Relaxed structures from a DFT study of Mo on Si's site in SiC (P63mc); 4H polytype, quasi-cubic (k) Si site

They can include metastable forms, forms that only their symmetry keeps from distorting, and reference structures, such as a clean host or a free molecule. Many lattices were held, and may come from another functional.

A supercell with the defect (36 C, 1 Mo and 35 Si atoms, charge +2), relaxed in r2SCAN:
72
Lattice="9.228 0 0 4.614 7.9917 0 0 0 10.0714" pbc="T T T"
Si 4.614 2.664 0.009
Si 7.687 2.715 0.019
Si 10.769 2.714 0.019
Si 6.194 5.3 0.019
Si 9.228 5.328 0.006
Si 12.262 5.3 0.019
Si 7.736 7.969 0.019
Si 10.721 7.969 0.019
C 0 0 1.909
C 3.08 0.001 1.89
C 6.149 0.001 1.89
C 1.541 2.666 1.89
C 4.614 2.664 1.887
C 7.687 2.667 1.89
C 3.075 5.324 1.89
C 6.153 5.324 1.89
C 9.228 5.328 1.889
Si 3.082 1.779 2.526
Si 6.146 1.779 2.526
Si 9.228 1.821 2.535
Si 4.614 4.433 2.526
Si 7.695 4.443 2.531
Si 10.761 4.443 2.531
Si 6.191 7.081 2.535
Si 9.228 7.098 2.531
Si 12.265 7.081 2.535
C 3.077 1.776 4.412
C 6.151 1.776 4.412
C 9.228 1.776 4.414
C 4.614 4.439 4.412
C 7.692 4.441 4.414
C 10.764 4.44 4.414
C 6.152 7.103 4.414
C 9.228 7.102 4.414
C 12.304 7.104 4.414
Si 0 0 5.024
Si 3.082 0.004 5.029
Si 6.146 0.004 5.029
Si 1.544 2.667 5.029
Si 4.614 2.664 5.034
Si 7.684 2.667 5.029
Si 3.076 5.321 5.029
Si 6.152 5.321 5.029
Si 9.228 5.328 5.038
C 0 0 6.937
C 4.614 2.664 6.924
C 7.691 2.67 6.919
C 10.766 2.67 6.92
C 6.158 5.325 6.92
C 9.228 5.328 6.923
C 12.299 5.325 6.919
C 7.695 7.988 6.92
C 10.761 7.988 6.92
Si 1.558 0.9 7.497
Si 4.614 0.891 7.545
Si 7.669 0.899 7.497
Si 6.149 3.55 7.545
Si 3.079 3.55 7.545
Si 9.228 3.556 7.546
Si 4.614 6.192 7.497
Si 7.694 6.213 7.546
Si 10.762 6.213 7.546
C 1.612 0.931 9.422
C 4.614 0.893 9.442
C 7.616 0.93 9.422
C 3.08 3.549 9.442
C 6.148 3.549 9.442
C 9.228 3.554 9.444
C 4.614 6.13 9.422
C 7.692 6.214 9.444
C 10.764 6.215 9.444
Mo 0 0 10.017

A supercell with the defect (128 C, 1 Mo and 127 Si atoms, charge +2), relaxed in r2SCAN:
256
Lattice="12.304 0 0 6.152 10.6556 0 0 0 20.1428" pbc="T T T"
Si 4.62 2.667 0.005
Si 7.683 2.667 0.005
Si 10.753 2.723 0.017
Si 13.853 2.724 0.018
Si 6.151 5.32 0.005
Si 9.232 5.33 0.006
Si 12.303 5.34 0.005
Si 15.374 5.33 0.006
Si 7.735 7.951 0.017
Si 10.776 7.984 0.005
Si 13.829 7.983 0.005
Si 16.869 7.953 0.017
Si 9.286 10.634 0.018
Si 12.304 10.649 0.006
Si 15.322 10.632 0.017
C 0.001 0.001 1.905
C 3.083 0.001 1.89
C 6.152 0 1.889
C 9.222 0.001 1.89
C 1.542 2.669 1.89
C 4.615 2.664 1.888
C 7.689 2.664 1.888
C 10.762 2.669 1.889
C 3.077 5.328 1.889
C 6.152 5.327 1.888
C 9.227 5.327 1.889
C 12.304 5.329 1.889
C 4.611 7.986 1.89
C 7.692 7.986 1.889
C 10.767 7.991 1.889
C 13.841 7.991 1.89
Si 3.086 1.782 2.53
Si 6.153 1.777 2.527
Si 9.22 1.781 2.53
Si 12.305 1.827 2.539
Si 4.616 4.44 2.527
Si 7.69 4.44 2.527
Si 10.765 4.453 2.532
Si 13.844 4.453 2.533
Si 6.153 7.094 2.53
Si 9.239 7.097 2.532
Si 12.305 7.104 2.529
Si 15.371 7.097 2.533
Si 7.734 9.744 2.539
Si 16.876 9.744 2.539
Si 10.779 9.763 2.533
Si 13.831 9.763 2.533
C 3.079 1.778 4.413
C 6.154 1.777 4.414
C 9.229 1.778 4.413
C 12.306 1.778 4.413
C 4.616 4.442 4.414
C 7.692 4.442 4.414
C 10.768 4.442 4.416
C 13.844 4.442 4.416
C 6.154 7.105 4.413
C 9.231 7.105 4.416
C 12.306 7.105 4.416
C 15.381 7.105 4.416
C 7.692 9.769 4.413
C 10.769 9.769 4.416
C 13.843 9.769 4.416
C 16.92 9.769 4.413
Si 0.001 0.001 5.045
Si 3.083 0.004 5.046
Si 6.153 0.003 5.046
Si 9.223 0.004 5.046
Si 1.545 2.668 5.046
Si 4.618 2.666 5.044
Si 7.688 2.666 5.044
Si 10.761 2.668 5.046
Si 3.079 5.328 5.046
Si 6.153 5.326 5.044
Si 9.227 5.328 5.046
Si 12.305 5.33 5.047
Si 4.615 7.986 5.046
Si 7.691 7.985 5.046
Si 10.768 7.992 5.047
Si 13.842 7.992 5.047
C 0 0 6.922
C 3.075 0 6.924
C 6.152 0 6.926
C 9.229 0 6.924
C 1.538 2.664 6.924
C 4.614 2.664 6.925
C 7.69 2.664 6.925
C 10.767 2.664 6.924
C 3.076 5.328 6.926
C 6.152 5.328 6.925
C 9.228 5.328 6.926
C 12.304 5.328 6.926
C 4.614 7.993 6.924
C 7.69 7.992 6.924
C 10.766 7.992 6.926
C 13.842 7.992 6.926
Si 1.538 0.888 7.558
Si 4.614 0.888 7.558
Si 7.689 0.888 7.558
Si 10.765 0.888 7.558
Si 3.076 3.551 7.558
Si 6.151 3.551 7.558
Si 9.227 3.552 7.558
Si 12.303 3.552 7.558
Si 4.614 6.214 7.558
Si 7.689 6.214 7.558
Si 10.765 6.215 7.559
Si 13.841 6.215 7.559
Si 6.151 8.878 7.558
Si 9.228 8.879 7.558
Si 12.303 8.879 7.559
Si 15.379 8.879 7.558
C 1.536 0.886 9.448
C 4.612 0.886 9.449
C 7.688 0.886 9.449
C 10.764 0.886 9.448
C 3.074 3.55 9.449
C 9.226 3.55 9.449
C 12.302 3.55 9.449
C 6.15 3.55 9.449
C 4.612 6.214 9.449
C 7.688 6.214 9.449
C 10.764 6.214 9.449
C 13.84 6.214 9.449
C 6.15 8.878 9.448
C 9.226 8.878 9.449
C 12.302 8.878 9.449
C 15.378 8.878 9.449
Si -0.001 -0.001 10.07
Si 6.151 -0.001 10.07
Si 1.537 2.663 10.07
Si 4.613 2.663 10.07
Si 7.689 2.663 10.07
Si 10.765 2.663 10.07
Si 3.075 5.327 10.07
Si 6.151 5.327 10.07
Si 9.227 5.327 10.071
Si 12.303 5.327 10.07
Si 4.613 7.991 10.07
Si 7.689 7.991 10.07
Si 10.765 7.991 10.07
Si 13.841 7.991 10.07
Si 9.227 10.654 10.07
Si 15.379 10.654 10.07
C 0 0 11.959
C 3.076 0 11.959
C 6.152 0 11.959
C 9.228 0 11.959
C 1.538 2.664 11.959
C 4.614 2.664 11.959
C 7.69 2.664 11.959
C 10.766 2.664 11.96
C 3.076 5.327 11.959
C 6.152 5.327 11.959
C 9.228 5.327 11.959
C 12.304 5.328 11.959
C 4.614 7.992 11.959
C 7.69 7.991 11.96
C 10.766 7.991 11.959
C 13.842 7.991 11.959
Si 3.078 1.777 12.583
Si 6.153 1.777 12.585
Si 9.228 1.777 12.583
Si 12.305 1.777 12.582
Si 4.615 4.44 12.585
Si 7.69 4.44 12.585
Si 10.767 4.441 12.583
Si 13.843 4.441 12.583
Si 6.153 7.103 12.583
Si 9.229 7.104 12.583
Si 12.305 7.104 12.584
Si 15.38 7.104 12.583
Si 7.691 9.768 12.582
Si 10.768 9.768 12.583
Si 13.842 9.768 12.583
Si 16.919 9.768 12.582
C 3.079 1.778 14.482
C 6.154 1.777 14.483
C 9.229 1.778 14.482
C 12.306 1.778 14.485
C 4.616 4.442 14.483
C 7.692 4.441 14.483
C 10.768 4.443 14.482
C 13.844 4.444 14.481
C 6.154 7.105 14.482
C 9.231 7.105 14.482
C 12.306 7.105 14.482
C 15.38 7.105 14.481
C 7.692 9.769 14.485
C 10.77 9.768 14.481
C 13.843 9.768 14.481
C 16.92 9.769 14.485
Si 0.002 0.001 15.085
Si 3.082 0.001 15.089
Si 6.153 0.001 15.098
Si 9.224 0.001 15.089
Si 1.542 2.669 15.089
Si 4.617 2.666 15.098
Si 7.689 2.666 15.099
Si 10.765 2.669 15.09
Si 3.078 5.328 15.098
Si 6.153 5.327 15.099
Si 9.228 5.328 15.098
Si 12.305 5.33 15.098
Si 4.613 7.989 15.089
Si 7.693 7.989 15.09
Si 10.768 7.992 15.098
Si 13.841 7.992 15.098
C 0.001 0.001 17.013
C 4.615 2.664 16.994
C 7.69 2.664 16.994
C 10.765 2.671 16.992
C 13.844 2.672 16.99
C 6.152 5.328 16.994
C 9.229 5.328 16.993
C 12.304 5.329 16.992
C 15.379 5.329 16.992
C 7.695 7.988 16.992
C 10.767 7.991 16.992
C 13.841 7.991 16.992
C 16.912 7.988 16.99
C 9.236 10.652 16.99
C 12.305 10.654 16.991
C 15.373 10.652 16.99
Si 1.563 0.902 17.567
Si 4.622 0.89 17.616
Si 7.682 0.89 17.616
Si 10.742 0.899 17.567
Si 3.082 3.557 17.616
Si 6.151 3.551 17.62
Si 9.221 3.556 17.617
Si 12.303 3.559 17.615
Si 4.612 6.207 17.616
Si 7.69 6.207 17.617
Si 10.765 6.215 17.62
Si 13.841 6.215 17.619
Si 6.15 8.854 17.567
Si 9.234 8.875 17.615
Si 12.303 8.879 17.619
Si 15.372 8.875 17.615
C 1.621 0.933 19.495
C 4.624 0.891 19.515
C 7.678 0.891 19.515
C 10.685 0.922 19.496
C 3.084 3.559 19.515
C 6.151 3.551 19.517
C 9.218 3.557 19.516
C 12.302 3.554 19.516
C 4.611 6.203 19.515
C 7.69 6.205 19.516
C 10.764 6.214 19.518
C 13.84 6.213 19.518
C 6.143 8.794 19.496
C 9.23 8.875 19.516
C 12.302 8.878 19.518
C 15.371 8.874 19.515
Mo 0.003 0.003 20.085

A supercell with the defect (36 C, 1 Mo and 35 Si atoms, charge +2), relaxed in HSE06 with r2SCAN's correction to the forces for the k-mesh:
72
Lattice="9.2062 0 0 4.6031 7.9728 0 0 0 10.0483" pbc="T T T"
Si 4.6 2.656 0.01
Si 7.666 2.707 0.02
Si 10.74 2.707 0.02
Si 6.177 5.285 0.02
Si 9.203 5.313 0.007
Si 12.229 5.286 0.021
Si 7.715 7.947 0.021
Si 10.692 7.947 0.02
C 3.073 0.001 1.888
C 6.134 0.001 1.887
C 1.538 2.659 1.887
C 4.603 2.657 1.884
C 7.669 2.66 1.887
C 3.068 5.31 1.888
C 6.138 5.31 1.887
C 9.206 5.314 1.886
C 4.603 7.972 1.896
Si 3.078 1.777 2.522
Si 6.134 1.777 2.522
Si 9.209 1.819 2.529
Si 4.606 4.424 2.522
Si 7.68 4.434 2.527
Si 10.738 4.434 2.527
Si 6.18 7.066 2.529
Si 9.209 7.083 2.527
Si 12.238 7.066 2.529
C 3.076 1.778 4.403
C 6.143 1.778 4.403
C 9.213 1.777 4.404
C 4.609 4.435 4.403
C 7.68 4.436 4.405
C 10.745 4.436 4.406
C 6.144 7.093 4.404
C 9.213 7.091 4.406
C 12.281 7.093 4.404
Si 0.003 0.003 5.012
Si 3.078 0.006 5.018
Si 6.135 0.007 5.018
Si 1.543 2.664 5.018
Si 4.606 2.661 5.023
Si 7.669 2.664 5.018
Si 3.072 5.312 5.018
Si 6.141 5.312 5.018
Si 9.209 5.319 5.028
C 0.001 0 6.92
C 4.604 2.657 6.909
C 7.673 2.663 6.905
C 10.741 2.663 6.905
C 6.144 5.313 6.905
C 9.207 5.315 6.908
C 12.27 5.313 6.905
C 7.677 7.969 6.905
C 10.737 7.969 6.906
Si 1.552 0.895 7.479
Si 4.601 0.887 7.528
Si 7.651 0.894 7.48
Si 3.07 3.54 7.528
Si 6.133 3.539 7.528
Si 9.204 3.546 7.53
Si 4.601 6.177 7.48
Si 7.674 6.196 7.53
Si 10.735 6.196 7.53
C 1.595 0.919 9.405
C 4.597 0.886 9.421
C 7.599 0.918 9.405
C 3.067 3.536 9.421
C 6.127 3.536 9.421
C 9.2 3.541 9.423
C 4.597 6.12 9.405
C 7.668 6.194 9.423
C 10.732 6.195 9.423
Mo 13.807 7.972 9.994

A supercell with the defect (36 C, 1 Mo and 35 Si atoms, charge +2), relaxed in PBEsol with r2SCAN's correction to the forces for the k-mesh:
72
Lattice="9.2371 0 0 4.6185 7.9995 0 0 0 10.0796" pbc="T T T"
Si 4.615 2.664 0.01
Si 7.692 2.714 0.021
Si 10.775 2.714 0.02
Si 6.197 5.304 0.02
Si 9.234 5.331 0.007
Si 12.27 5.304 0.021
Si 7.738 7.974 0.021
Si 10.729 7.974 0.02
C 0 0 1.898
C 3.084 0.001 1.894
C 6.155 0.001 1.893
C 1.543 2.668 1.894
C 4.619 2.666 1.89
C 7.694 2.669 1.894
C 3.079 5.327 1.894
C 6.159 5.328 1.894
C 9.237 5.332 1.892
Si 3.088 1.783 2.529
Si 6.155 1.783 2.529
Si 9.24 1.823 2.535
Si 4.621 4.439 2.529
Si 7.705 4.449 2.535
Si 10.774 4.449 2.535
Si 6.199 7.09 2.535
Si 9.24 7.106 2.534
Si 12.281 7.09 2.535
C 3.086 1.784 4.417
C 6.164 1.784 4.417
C 9.244 1.783 4.418
C 4.625 4.449 4.417
C 7.706 4.452 4.42
C 10.781 4.451 4.42
C 6.164 7.117 4.418
C 9.244 7.115 4.42
C 12.323 7.117 4.418
Si 0.003 0.004 5.03
Si 3.088 0.008 5.033
Si 6.156 0.008 5.034
Si 1.549 2.673 5.034
Si 4.622 2.67 5.039
Si 7.695 2.673 5.034
Si 3.083 5.33 5.034
Si 6.161 5.33 5.034
Si 9.24 5.337 5.044
C 0.001 0 6.944
C 4.62 2.666 6.93
C 7.7 2.672 6.927
C 10.777 2.673 6.927
C 6.165 5.33 6.927
C 9.238 5.333 6.929
C 12.311 5.331 6.927
C 7.703 7.995 6.927
C 10.773 7.995 6.927
Si 1.557 0.898 7.506
Si 7.676 0.897 7.507
Si 4.617 6.197 7.506
Si 4.617 0.89 7.552
Si 3.08 3.551 7.552
Si 6.153 3.551 7.552
Si 9.236 3.558 7.554
Si 7.7 6.217 7.554
Si 10.771 6.217 7.554
C 1.604 0.925 9.434
C 7.62 0.924 9.435
C 4.612 6.134 9.434
C 4.612 0.888 9.45
C 3.077 3.547 9.45
C 6.147 3.547 9.45
C 9.231 3.553 9.452
C 7.693 6.215 9.452
C 10.767 6.216 9.451
Mo 13.853 7.997 10.02
